Relaxed structures: Cmcm ZrSi(001) on P63mc AlN(10-10)

5 cells of ZrSi(001) on 6 of AlN(10-10), with [010] along [0001]; the film is strained by +0.1% and −1.1% in the plane and +0.7% along its normal. The learned potential PET-MAD placed the film on the substrate, for up to three pairs of terminations. DFT then relaxed up to 6 Å on each side of the interface, with the rest of the substrate held and the rest of the film rigid, and the same atoms of each slab alone.

The interface (84 Al, 84 N, 35 Si and 35 Zr atoms), relaxed in r2SCAN+rVV10:
238
Lattice="0 9.9436 0 -9.3047 -4.9718 0 0 0 44.8" pbc="T T F"
N -6.205 -1.884 7.163
N -6.205 3.088 7.163
N -3.103 3.088 7.163
N -0.002 3.088 7.163
N -3.103 8.06 7.163
N -0.002 8.06 7.163
Al -6.206 -0.134 7.359
Al -3.104 -0.134 7.359
Al -6.206 4.838 7.359
Al -3.104 4.838 7.359
Al -0.003 4.838 7.359
Al -0.003 9.81 7.359
Al -7.755 -2.468 7.929
Al -4.653 -2.468 7.929
Al -7.755 2.504 7.929
Al -4.653 2.504 7.929
Al -1.552 2.504 7.929
Al -1.552 7.476 7.929
N -7.756 0.605 7.993
N -4.655 0.605 7.993
N -1.553 0.605 7.993
N -7.756 5.576 7.993
N -4.655 5.576 7.993
N -1.553 5.576 7.993
N -7.755 -1.907 9.803
N -4.654 -1.907 9.803
Al -7.755 -0.022 9.839
Al -4.654 -0.023 9.839
Al -1.552 -0.022 9.839
N -7.755 3.065 9.803
N -4.654 3.065 9.803
N -1.552 3.065 9.803
Al -7.755 4.949 9.839
Al -4.654 4.949 9.839
Al -1.552 4.949 9.839
N -1.552 8.037 9.803
Al -6.204 -2.482 10.685
N -6.205 0.586 10.689
N -3.103 0.586 10.689
N -0.002 0.586 10.689
Al -6.204 2.49 10.685
Al -3.103 2.49 10.685
Al -0.001 2.49 10.685
N -6.205 5.558 10.689
N -3.103 5.558 10.689
N -0.002 5.558 10.689
Al -3.103 7.461 10.685
Al -0.001 7.461 10.685
N -6.203 -1.906 12.483
Al -6.203 -0.008 12.483
Al -3.102 -0.008 12.483
N -6.203 3.066 12.483
N -3.102 3.066 12.483
N 0 3.066 12.483
Al -6.203 4.963 12.483
Al -3.102 4.963 12.483
Al 0 4.963 12.483
N -3.102 8.038 12.483
N 0 8.038 12.483
Al 0 9.935 12.483
Al -7.754 -2.494 13.379
N -7.754 0.58 13.379
N -4.652 0.58 13.379
N -1.551 0.58 13.379
Al -7.754 2.478 13.379
Al -4.652 2.478 13.379
Al -1.551 2.478 13.379
N -7.754 5.552 13.379
N -4.652 5.552 13.379
N -1.551 5.552 13.379
Al -4.652 7.449 13.379
Al -1.551 7.449 13.379
N -7.754 -1.906 15.17
N -4.652 -1.906 15.17
Al -7.754 -0.008 15.17
Al -4.652 -0.008 15.17
Al -1.551 -0.008 15.17
N -7.754 3.066 15.17
N -4.652 3.066 15.17
N -1.551 3.066 15.17
Al -7.754 4.963 15.17
Al -4.652 4.963 15.17
Al -1.551 4.963 15.17
N -1.551 8.038 15.17
Al -6.203 -2.494 16.065
N -6.203 0.58 16.065
N -3.102 0.58 16.065
N 0 0.58 16.065
Al -6.203 2.477 16.065
Al -3.102 2.478 16.065
Al 0 2.478 16.065
N -6.203 5.552 16.065
N -3.102 5.552 16.065
N 0 5.552 16.065
Al -3.102 7.449 16.065
Al 0 7.449 16.065
N -6.203 -1.906 17.856
Al -6.203 -0.008 17.856
Al -3.102 -0.008 17.856
N -6.203 3.066 17.856
N -3.102 3.066 17.856
N 0 3.066 17.856
Al -6.203 4.963 17.856
Al -3.102 4.963 17.856
Al 0 4.963 17.856
N -3.102 8.038 17.856
N 0 8.038 17.856
Al 0 9.935 17.856
Al -7.754 -2.494 18.751
N -7.754 0.58 18.751
N -4.652 0.58 18.751
N -1.551 0.58 18.751
Al -7.754 2.478 18.751
Al -4.652 2.478 18.751
Al -1.551 2.478 18.751
N -7.754 5.552 18.751
N -4.652 5.552 18.751
N -1.551 5.552 18.751
Al -4.652 7.449 18.751
Al -1.551 7.449 18.751
N -7.753 -1.911 20.549
N -4.645 -1.908 20.548
Al -7.754 -0.013 20.529
Al -4.656 -0.009 20.544
N -7.754 3.075 20.525
N -4.659 3.068 20.539
N -1.558 3.064 20.548
Al -1.548 4.962 20.541
N -1.546 8.042 20.535
Al -1.555 -0.004 20.555
Al -7.753 4.97 20.557
Al -4.648 4.967 20.554
Al -6.194 -2.504 21.433
N -9.294 0.583 21.424
N -6.216 0.582 21.429
Al -9.294 2.486 21.419
Al -6.218 2.485 21.423
Al -3.12 2.474 21.435
Al -0.006 2.468 21.431
Al -3.082 7.448 21.434
N -3.117 0.579 21.454
N -0.005 0.581 21.46
N -6.196 5.552 21.461
N -3.086 5.551 21.451
N -6.187 -1.894 23.231
Al -9.267 0.013 23.211
Al -6.25 0.012 23.219
N -9.279 3.084 23.192
N -6.238 3.081 23.201
N -3.143 3.075 23.23
N -0.01 3.078 23.23
N -3.057 8.047 23.228
Al -3.155 -0.001 23.264
Al -0.017 -0.009 23.278
Al -6.179 4.962 23.278
Al -3.043 4.972 23.259
Al -7.75 -2.502 24.076
N -4.727 0.598 24.144
N -1.598 0.595 24.134
Al -4.712 2.467 24.112
Al -1.582 2.474 24.084
N -7.749 5.561 24.134
N -4.598 5.568 24.133
Al -4.614 7.445 24.087
Al -1.491 7.439 24.119
N -7.763 0.612 24.204
Al -7.765 2.48 24.17
N -1.478 5.572 24.151
Zr -5.817 0.28 26.173
Zr -0.275 5.253 26.158
Zr -2.065 0.279 26.274
Si -5.85 3.091 26.322
Zr -7.707 5.249 26.307
Zr -4.039 5.252 26.261
Si -0.245 8.064 26.307
Si -7.7 -1.904 26.432
Si -3.964 -1.883 26.392
Si -2.137 3.084 26.403
Si -7.703 -0.344 28.188
Si -3.996 -0.348 28.195
Zr -7.698 2.373 28.21
Zr -3.983 2.369 28.247
Si -5.835 4.599 28.215
Si -2.105 4.626 28.191
Zr -2.11 7.343 28.234
Si -0.262 9.57 28.216
Zr -5.837 -2.609 28.28
Zr -0.258 2.363 28.283
Si -7.7 -1.908 30.122
Si -3.971 -1.911 30.116
Zr -5.844 0.291 30.103
Zr -2.123 0.293 30.103
Si -5.845 3.053 30.113
Si -2.122 3.062 30.117
Zr -7.7 5.266 30.105
Zr -3.972 5.265 30.102
Zr -0.253 5.263 30.102
Si -0.252 8.024 30.111
Zr -5.839 -2.593 32.002
Si -7.7 -0.377 32.002
Si -3.978 -0.377 32.002
Zr -7.7 2.379 32.002
Zr -3.978 2.379 32.002
Zr -0.257 2.379 32.002
Si -5.839 4.595 32.002
Si -2.117 4.595 32.002
Zr -2.117 7.351 32.002
Si -0.256 9.567 32.002
Si -7.702 -1.921 33.873
Si -3.98 -1.921 33.873
Zr -5.839 0.305 33.869
Zr -2.117 0.305 33.869
Si -5.841 3.051 33.873
Si -2.119 3.051 33.873
Zr -7.7 5.277 33.869
Zr -3.978 5.277 33.869
Zr -0.256 5.277 33.869
Si -0.258 8.023 33.873
Si -7.701 -0.389 35.743
Si -3.979 -0.389 35.743
Si -5.84 4.583 35.743
Si -2.118 4.583 35.743
Si -0.257 9.555 35.743
Zr -5.84 -2.595 35.781
Zr -7.701 2.377 35.781
Zr -3.979 2.377 35.781
Zr -0.257 2.377 35.781
Zr -2.118 7.348 35.781
Zr -5.841 0.302 37.514
Zr -2.119 0.302 37.514
Zr -7.702 5.274 37.514
Zr -3.98 5.274 37.514
Zr -0.258 5.274 37.514
Si -7.703 -1.772 37.699
Si -3.981 -1.772 37.699
Si -5.842 3.2 37.699
Si -2.12 3.2 37.699
Si -0.259 8.172 37.699

The strained slab of Cmcm ZrSi(001) alone (35 Si and 35 Zr atoms), relaxed in r2SCAN+rVV10:
70
Lattice="0 9.9436 0 -9.3047 -4.9718 0 0 0 25.6" pbc="T T F"
Si -7.704 -1.843 7.068
Si -3.982 -1.843 7.068
Si -5.843 3.129 7.068
Si -2.121 3.129 7.068
Si -0.26 8.101 7.068
Zr -5.837 0.249 7.275
Zr -2.115 0.249 7.275
Zr -7.697 5.221 7.275
Zr -3.976 5.221 7.275
Zr -0.254 5.221 7.275
Zr -5.837 -2.636 9.003
Si -7.699 -0.43 9.034
Si -3.978 -0.43 9.034
Zr -7.698 2.336 9.003
Zr -3.976 2.336 9.003
Zr -0.254 2.336 9.003
Si -5.839 4.542 9.034
Si -2.117 4.542 9.034
Zr -2.115 7.308 9.003
Si -0.256 9.514 9.034
Si -7.702 -1.967 10.911
Si -3.98 -1.967 10.911
Zr -5.84 0.245 10.913
Zr -2.118 0.245 10.913
Si -5.841 3.005 10.911
Si -2.119 3.005 10.911
Zr -7.701 5.217 10.913
Zr -3.979 5.217 10.913
Zr -0.257 5.217 10.913
Si -0.258 7.977 10.911
Zr -5.839 -2.639 12.801
Si -7.7 -0.424 12.801
Si -3.978 -0.424 12.801
Zr -7.7 2.332 12.801
Zr -3.978 2.332 12.801
Zr -0.256 2.332 12.801
Si -5.839 4.548 12.801
Si -2.117 4.548 12.801
Zr -2.117 7.304 12.801
Si -0.256 9.52 12.801
Si -7.702 -1.967 14.672
Si -3.98 -1.967 14.672
Zr -5.839 0.259 14.668
Zr -2.117 0.259 14.668
Si -5.841 3.004 14.672
Si -2.119 3.004 14.672
Zr -7.7 5.23 14.668
Zr -3.978 5.231 14.668
Zr -0.256 5.231 14.668
Si -0.258 7.976 14.672
Si -7.7 -0.435 16.541
Si -3.978 -0.435 16.541
Si -5.84 4.537 16.541
Si -2.118 4.537 16.541
Si -0.257 9.508 16.541
Zr -5.84 -2.642 16.58
Zr -7.701 2.33 16.58
Zr -3.979 2.33 16.58
Zr -0.257 2.33 16.58
Zr -2.118 7.302 16.58
Zr -5.841 0.256 18.312
Zr -2.119 0.255 18.312
Zr -7.702 5.227 18.312
Zr -3.98 5.227 18.312
Zr -0.258 5.227 18.312
Si -7.703 -1.818 18.497
Si -3.981 -1.818 18.497
Si -5.842 3.153 18.497
Si -2.12 3.153 18.497
Si -0.259 8.125 18.497
